Relaxed surfaces of Rb2GeBr6 (Fm-3m)

Miller indices refer to the conventional cell with roughly a = 10.4 Å. A slab's termination, or an adsorbate's site, needn't be the most stable one. Unless it was free, the lattice is the bulk crystal's, which may come from another functional.

A (111) slab (18 Br, 3 Ge and 6 Rb atoms), relaxed in r2SCAN+rVV10:
27
Lattice="7.341 0 0 -3.6705 6.3575 0 0 0 30.8848" pbc="T T F"
Br 0 2.047 7.996
Br -1.898 5.334 7.996
Br 1.898 5.334 7.996
Rb 3.671 2.119 8.164
Ge 0 0 9.395
Br 1.75 1.01 10.88
Br 5.591 1.01 10.88
Rb 0 4.238 10.946
Br 3.671 4.337 10.88
Rb 0 0 13.942
Br -1.761 3.222 14.005
Br 1.761 3.222 14.005
Br 0 6.271 14.005
Ge 0 4.238 15.442
Rb 3.671 2.119 16.943
Br 0 2.205 16.88
Br -1.761 5.255 16.88
Br 1.761 5.255 16.88
Rb 0 4.238 19.939
Br 1.921 1.109 20.005
Br 5.42 1.109 20.005
Br 3.671 4.14 20.005
Ge 3.671 2.119 21.489
Rb 0 0 22.721
Br 3.671 0.073 22.888
Br 1.898 3.142 22.888
Br 5.443 3.142 22.888

A (331) slab (30 Br, 5 Ge and 10 Rb atoms), relaxed in r2SCAN+rVV10:
45
Lattice="7.341 0 0 3.6705 15.9994 0 0 0 28.8551" pbc="T T F"
Br 1.79 1.288 7.966
Br 5.551 1.288 7.966
Br 7.341 4.12 9.093
Rb 3.671 4.114 9.24
Ge 7.341 1.68 9.591
Br 1.901 7.189 10.31
Br 5.44 7.189 10.31
Br 3.671 15.263 10.253
Rb 7.341 15.412 10.356
Br 1.737 2.109 11.399
Br 5.604 2.109 11.399
Br 3.671 10.03 11.49
Rb 7.341 9.957 11.651
Ge 3.671 7.593 11.995
Rb 7.341 5.051 12.622
Br 3.671 5.169 12.597
Br 5.585 13.067 12.705
Br 9.097 13.067 12.705
Rb 7.341 0.044 13.804
Br 1.921 7.965 13.756
Br 5.42 7.965 13.756
Br 7.341 15.896 13.855
Ge 7.341 13.473 14.428
Br 7.341 11.051 15.001
Br 1.75 2.982 15.099
Br 5.591 2.982 15.099
Rb 3.671 10.903 15.052
Rb 3.671 5.896 16.233
Br 5.585 13.88 16.15
Br 9.097 13.88 16.15
Br 7.341 5.778 16.258
Ge 7.341 3.354 16.86
Rb 3.671 0.99 17.204
Br 7.341 0.916 17.365
Br 5.408 8.838 17.456
Br 9.274 8.838 17.456
Br 1.77 3.758 18.545
Br 5.571 3.758 18.545
Rb 7.341 11.535 18.499
Br 3.671 11.683 18.602
Ge 3.671 9.267 19.265
Rb 7.341 6.833 19.615
Br 3.671 6.827 19.762
Br 5.461 9.659 20.89
Br 9.221 9.659 20.89

A (110) slab (18 Br, 3 Ge and 6 Rb atoms), relaxed in r2SCAN+rVV10:
27
Lattice="7.341 0 0 0 10.3818 0 0 0 26.7631" pbc="T T F"
Br 1.789 0 7.961
Br 5.552 0 7.961
Ge 0 0 9.632
Br 0 2.498 9.718
Br 0 7.884 9.718
Rb 3.671 2.397 9.863
Rb 3.671 7.984 9.863
Br 1.735 0 11.493
Br 5.606 0 11.493
Br 1.914 5.191 11.611
Br 5.427 5.191 11.611
Rb 0 2.562 13.382
Br 3.671 2.704 13.382
Ge 3.671 5.191 13.382
Br 3.671 7.678 13.382
Rb 0 7.82 13.382
Br 1.914 5.191 15.152
Br 5.427 5.191 15.152
Br 1.735 0 15.27
Br 5.606 0 15.27
Rb 3.671 2.397 16.9
Rb 3.671 7.984 16.9
Br 0 2.498 17.045
Br 0 7.884 17.045
Ge 0 0 17.131
Br 1.789 0 18.802
Br 5.552 0 18.802

A (211) slab (30 Br, 5 Ge and 10 Rb atoms), relaxed in r2SCAN+rVV10 with the first 18 atoms held:
45
Lattice="7.341 0 0 0 17.9818 0 0 0 27.5126" pbc="T T F"
Br 1.909 1.438 12.103
Br 5.432 1.438 12.103
Br 1.761 10.55 12.188
Br 5.58 10.55 12.188
Br 3.671 16.544 13.119
Rb 0 7.492 13.205
Ge 0 11.988 13.205
Rb 0 16.483 13.205
Br 3.671 7.432 13.291
Br 1.761 13.426 14.222
Br 5.58 13.426 14.222
Br 1.909 4.556 14.308
Br 5.432 4.556 14.308
Br 0 10.55 15.239
Rb 3.671 1.498 15.324
Ge 3.671 5.994 15.324
Rb 3.671 10.489 15.324
Br 0 1.438 15.41
Br 1.69 4.553 7.964
Br 5.651 4.553 7.964
Br 3.671 1.461 9.048
Rb 0 1.482 9.132
Ge 0 5.751 9.243
Br 1.692 7.368 9.847
Br 5.649 7.368 9.847
Br 1.903 16.537 10.066
Br 5.438 16.537 10.066
Rb 3.671 4.517 11.05
Ge 3.671 17.961 11.05
Br 0 4.437 11.2
Br 0 13.45 11.175
Rb 3.671 13.503 11.268
Br 1.9 7.412 16.337
Br 5.441 7.412 16.337
Br 1.741 16.518 16.338
Br 5.601 16.518 16.338
Rb 0 4.409 17.26
Br 3.671 4.508 17.343
Rb 0 13.486 17.268
Ge 0 17.929 17.434
Br 3.671 13.11 17.768
Br 1.766 1.321 18.484
Br 5.575 1.321 18.484
Rb 3.671 16.185 19.116
Br 0 16.343 19.418

A (311) slab (24 Br, 4 Ge and 8 Rb atoms), relaxed in r2SCAN+rVV10 with the first 13 atoms held:
36
Lattice="7.341 0 0 -3.6705 12.1737 0 0 0 28.3893" pbc="T T F"
Rb 0 11.067 12.645
Br 3.671 11.112 12.55
Br 1.761 5.047 12.677
Br 5.58 5.047 12.677
Ge 0 6.64 13.428
Rb 0 2.213 14.21
Br -1.761 8.233 14.179
Br 1.761 8.233 14.179
Br 3.671 2.169 14.305
Br 0 5.578 15.681
Rb 3.671 5.534 15.776
Br -1.761 11.688 15.807
Br 1.761 11.688 15.807
Br 0 1.262 8.076
Rb 3.671 1.447 8.343
Br 3.671 4.735 9.131
Br -1.903 10.682 9.505
Br 1.903 10.682 9.505
Rb 0 4.424 9.69
Ge 0 0.035 10.308
Rb 3.671 7.674 11.03
Br 1.742 1.626 11.136
Br 5.599 1.626 11.136
Br 0 7.717 11.141
Ge 3.671 1.137 16.589
Br 3.671 8.889 17.206
Br 1.902 2.706 17.305
Br 5.44 2.706 17.305
Rb 0 8.855 17.377
Rb 0 0.013 18.749
Br 3.671 0.031 18.82
Br 1.978 6.242 19.053
Br 5.363 6.242 19.053
Ge 3.671 7.943 19.365
Br -1.98 9.343 20.412
Br 1.98 9.343 20.412
